Relaxed structures from a DFT study of a neutral S atom on N's site in clean GaN(10-10)

They can include metastable forms and reference structures, such as a clean host or a free molecule. Learned potentials proposed many of the starting structures, and made any amorphous part.

A slab (Ga80H16N79S, net moment 1 μB), relaxed in r2SCAN+rVV10 with the first 48 atoms held:
176
Lattice="12.7076 0 0 0 10.3482 0 0 0 27.5" pbc="T T F"
H 0 4.658 6
H 3.177 4.658 6
H 6.354 4.658 6
H 9.531 4.658 6
H 0 9.832 6
H 3.177 9.832 6
H 6.354 9.832 6
H 9.531 9.832 6
H 0 2.281 6.529
H 3.177 2.281 6.529
H 6.354 2.281 6.529
H 9.531 2.281 6.529
H 0 7.455 6.529
H 3.177 7.455 6.529
H 6.354 7.455 6.529
H 9.531 7.455 6.529
Ga 0 0 7.483
Ga 3.177 0 7.483
Ga 6.354 0 7.483
Ga 9.531 0 7.483
N 0 1.949 7.483
N 3.177 1.949 7.483
N 6.354 1.949 7.483
N 9.531 1.949 7.483
Ga 0 5.174 7.483
Ga 3.177 5.174 7.483
Ga 6.354 5.174 7.483
Ga 9.531 5.174 7.483
N 0 7.123 7.483
N 3.177 7.123 7.483
N 6.354 7.123 7.483
N 9.531 7.123 7.483
Ga 1.589 2.587 8.4
Ga 4.765 2.587 8.4
Ga 7.942 2.587 8.4
Ga 11.119 2.587 8.4
N 1.589 4.536 8.4
N 4.765 4.536 8.4
N 7.942 4.536 8.4
N 11.119 4.536 8.4
Ga 1.589 7.761 8.4
Ga 4.765 7.761 8.4
Ga 7.942 7.761 8.4
Ga 11.119 7.761 8.4
N 1.589 9.71 8.4
N 4.765 9.71 8.4
N 7.942 9.71 8.4
N 11.119 9.71 8.4
N 1.569 1.922 10.202
N 4.785 1.922 10.202
N 7.942 1.93 10.221
N 11.119 1.93 10.221
Ga 7.948 5.146 10.236
Ga 11.113 5.146 10.236
Ga 1.561 5.164 10.229
Ga 4.793 5.164 10.229
N 1.572 7.105 10.216
N 4.782 7.105 10.216
N 7.943 7.105 10.219
N 11.118 7.105 10.219
Ga 1.586 10.302 10.239
Ga 4.767 10.302 10.239
Ga 7.946 10.32 10.237
Ga 11.116 10.32 10.237
Ga 3.177 2.666 10.924
N 3.177 4.564 11.147
Ga 3.177 7.681 11.14
N 3.177 9.631 11.143
Ga 6.368 2.569 11.171
Ga 9.531 2.568 11.16
Ga 12.694 2.569 11.171
N 6.357 4.513 11.171
N 9.531 4.516 11.171
N 12.704 4.513 11.171
Ga 6.365 7.749 11.163
Ga 9.531 7.741 11.162
Ga 12.696 7.749 11.163
N 0 9.699 11.174
N 6.354 9.699 11.174
N 9.531 9.69 11.168
S 3.177 1.899 13.026
N 6.404 1.92 13.006
N 9.531 1.914 12.987
N 12.657 1.92 13.005
Ga 3.177 5.127 13.029
Ga 6.386 5.162 13.007
Ga 9.531 5.151 13.016
Ga 12.675 5.162 13.007
N 3.177 7.09 13.003
N 6.374 7.098 12.987
N 9.531 7.1 12.992
N 12.688 7.098 12.987
Ga 3.177 9.981 13.026
Ga 6.364 10.308 13.024
Ga 9.531 10.312 13.015
Ga 12.698 10.308 13.024
Ga 7.988 2.562 13.944
Ga 11.073 2.562 13.944
N 7.951 4.508 13.934
N 11.111 4.508 13.934
Ga 1.556 7.677 13.95
Ga 4.798 7.677 13.95
Ga 7.953 7.74 13.933
Ga 11.108 7.74 13.933
N 7.947 9.685 13.935
N 11.114 9.685 13.935
N 1.558 4.559 13.951
N 4.796 4.559 13.951
N 1.555 9.626 13.952
N 4.799 9.626 13.952
Ga 1.339 2.665 14.087
Ga 5.015 2.665 14.087
N 1.554 1.912 15.826
N 4.799 1.913 15.826
N 7.949 1.915 15.777
N 11.113 1.915 15.777
Ga 1.581 5.148 15.84
Ga 4.773 5.148 15.84
Ga 7.947 5.132 15.803
Ga 11.115 5.132 15.803
N 1.584 7.089 15.788
N 4.77 7.089 15.788
N 7.943 7.087 15.762
N 11.118 7.087 15.762
Ga 1.578 10.296 15.811
Ga 4.776 10.296 15.811
Ga 7.948 10.305 15.804
Ga 11.114 10.305 15.804
Ga 3.176 2.572 16.686
Ga 6.389 2.567 16.733
Ga 9.531 2.571 16.69
Ga 12.672 2.567 16.734
N 3.177 4.505 16.695
N 6.364 4.505 16.706
N 9.531 4.508 16.699
N 12.698 4.505 16.705
Ga 6.366 7.749 16.674
Ga 9.531 7.744 16.664
Ga 12.696 7.749 16.675
Ga 3.177 7.754 16.671
N 3.177 9.692 16.689
N 6.362 9.685 16.703
N 9.531 9.681 16.7
N 12.699 9.685 16.703
N 3.177 7.062 18.543
N 6.357 7.061 18.549
N 9.531 7.061 18.541
N 12.704 7.061 18.549
N 3.177 1.89 18.555
N 6.365 1.887 18.592
N 9.531 1.889 18.566
N 12.697 1.887 18.592
Ga 3.177 5.117 18.649
Ga 9.531 5.118 18.642
Ga 3.177 10.296 18.646
Ga 9.531 10.291 18.648
Ga 6.359 5.118 18.653
Ga 12.702 5.118 18.653
Ga 6.359 10.29 18.655
Ga 12.702 10.29 18.656
Ga 1.587 7.866 19.216
Ga 4.766 7.867 19.216
Ga 7.946 7.867 19.219
Ga 11.115 7.866 19.22
Ga 1.59 2.689 19.26
Ga 4.763 2.69 19.252
Ga 7.952 2.696 19.266
Ga 11.11 2.695 19.269
N 1.588 4.497 19.429
N 4.766 4.496 19.429
N 7.947 4.501 19.442
N 11.114 4.501 19.442
N 1.589 9.666 19.427
N 4.764 9.667 19.427
N 7.946 9.665 19.439
N 11.116 9.664 19.439

A slab (Ga80H16N79S, net moment 1 μB), relaxed in r2SCAN+rVV10 with the first 48 atoms held:
176
Lattice="12.7076 0 0 0 10.3482 0 0 0 27.5" pbc="T T F"
H 0 4.658 6
H 3.177 4.658 6
H 6.354 4.658 6
H 9.531 4.658 6
H 0 9.832 6
H 3.177 9.832 6
H 6.354 9.832 6
H 9.531 9.832 6
H 0 2.281 6.529
H 3.177 2.281 6.529
H 6.354 2.281 6.529
H 9.531 2.281 6.529
H 0 7.455 6.529
H 3.177 7.455 6.529
H 6.354 7.455 6.529
H 9.531 7.455 6.529
Ga 0 0 7.483
Ga 3.177 0 7.483
Ga 6.354 0 7.483
Ga 9.531 0 7.483
N 0 1.949 7.483
N 3.177 1.949 7.483
N 6.354 1.949 7.483
N 9.531 1.949 7.483
Ga 0 5.174 7.483
Ga 3.177 5.174 7.483
Ga 6.354 5.174 7.483
Ga 9.531 5.174 7.483
N 0 7.123 7.483
N 3.177 7.123 7.483
N 6.354 7.123 7.483
N 9.531 7.123 7.483
Ga 1.589 2.587 8.4
Ga 4.765 2.587 8.4
Ga 7.942 2.587 8.4
Ga 11.119 2.587 8.4
N 1.589 4.536 8.4
N 4.765 4.536 8.4
N 7.942 4.536 8.4
N 11.119 4.536 8.4
Ga 1.589 7.761 8.4
Ga 4.765 7.761 8.4
Ga 7.942 7.761 8.4
Ga 11.119 7.761 8.4
N 1.589 9.71 8.4
N 4.765 9.71 8.4
N 7.942 9.71 8.4
N 11.119 9.71 8.4
N 1.569 1.922 10.201
N 4.785 1.923 10.201
N 7.942 1.931 10.221
N 11.12 1.931 10.221
Ga 7.948 5.146 10.235
Ga 11.113 5.146 10.236
Ga 1.561 5.164 10.228
Ga 4.792 5.164 10.228
N 1.572 7.105 10.216
N 4.782 7.105 10.216
N 7.943 7.105 10.219
N 11.118 7.105 10.219
Ga 1.587 10.302 10.24
Ga 4.767 10.302 10.239
Ga 7.946 10.321 10.237
Ga 11.116 10.321 10.238
Ga 3.177 2.666 10.925
N 3.177 4.564 11.145
Ga 3.177 7.681 11.14
N 3.177 9.63 11.142
Ga 6.367 2.569 11.172
Ga 9.531 2.568 11.162
Ga 12.694 2.569 11.173
N 6.357 4.513 11.168
N 9.53 4.516 11.168
N 12.704 4.513 11.168
Ga 9.531 7.742 11.161
Ga 12.696 7.75 11.163
Ga 6.365 7.75 11.162
N 0 9.7 11.173
N 6.354 9.7 11.173
N 9.531 9.69 11.167
S 3.174 1.899 13.024
N 6.402 1.921 13.007
N 9.531 1.915 12.988
N 12.658 1.921 13.006
Ga 3.176 5.124 13.029
Ga 9.531 5.15 13.013
Ga 6.385 5.161 13.004
Ga 12.676 5.16 13.006
N 3.177 7.089 13.001
N 6.374 7.098 12.984
N 9.53 7.1 12.99
N 12.687 7.097 12.985
Ga 3.176 9.983 13.027
Ga 6.362 10.309 13.025
Ga 9.532 10.313 13.015
Ga 12.699 10.309 13.026
Ga 7.988 2.561 13.944
Ga 11.076 2.56 13.95
N 7.95 4.507 13.929
N 11.109 4.507 13.926
N 1.557 4.558 13.944
N 4.797 4.558 13.942
Ga 1.555 7.676 13.948
Ga 4.798 7.677 13.946
Ga 7.953 7.741 13.928
Ga 11.109 7.741 13.93
N 1.555 9.624 13.949
N 4.799 9.626 13.949
N 7.947 9.686 13.932
N 11.114 9.685 13.933
Ga 1.338 2.664 14.095
Ga 5.007 2.663 14.09
N 1.555 1.907 15.822
N 4.792 1.915 15.825
N 7.95 1.916 15.778
N 11.123 1.918 15.779
Ga 1.581 5.143 15.841
Ga 4.769 5.142 15.835
Ga 7.947 5.13 15.797
Ga 11.12 5.125 15.798
N 1.584 7.086 15.782
N 4.772 7.086 15.78
N 7.943 7.088 15.756
N 11.117 7.084 15.755
Ga 1.578 10.295 15.816
Ga 4.769 10.302 15.812
Ga 7.948 10.306 15.802
Ga 11.121 10.312 15.806
Ga 3.152 2.567 16.724
Ga 6.382 2.565 16.725
Ga 9.541 2.569 16.682
N 3.179 4.501 16.677
N 6.365 4.504 16.695
N 9.53 4.507 16.689
N 12.697 4.499 16.688
Ga 9.533 7.746 16.651
Ga 12.696 7.749 16.665
Ga 3.177 7.754 16.662
Ga 6.364 7.75 16.661
N 3.178 9.689 16.686
N 6.362 9.686 16.697
N 9.532 9.682 16.695
N 12.699 9.681 16.7
Ga 12.7 2.562 16.772
N 3.187 7.046 18.522
N 12.694 7.045 18.528
N 6.358 7.062 18.537
N 9.53 7.061 18.529
N 0.001 1.892 18.594
N 3.164 1.896 18.555
N 6.366 1.889 18.589
N 9.529 1.891 18.565
Ga 0.013 5.09 18.645
Ga 3.158 5.089 18.64
Ga 6.354 5.117 18.643
Ga 9.536 5.117 18.631
Ga 9.535 10.294 18.645
Ga 0.003 10.312 18.671
Ga 3.168 10.318 18.66
Ga 6.355 10.293 18.652
Ga 4.74 2.692 19.209
Ga 7.952 2.71 19.224
Ga 11.133 2.695 19.231
Ga 1.587 7.841 19.17
Ga 4.759 7.872 19.178
Ga 7.946 7.875 19.182
Ga 11.123 7.871 19.183
N 1.587 4.49 19.4
N 4.769 4.492 19.412
N 7.947 4.507 19.429
N 11.112 4.497 19.425
N 1.59 9.629 19.403
N 4.764 9.662 19.42
N 7.946 9.665 19.429
N 11.116 9.659 19.434
Ga 1.593 2.627 19.621
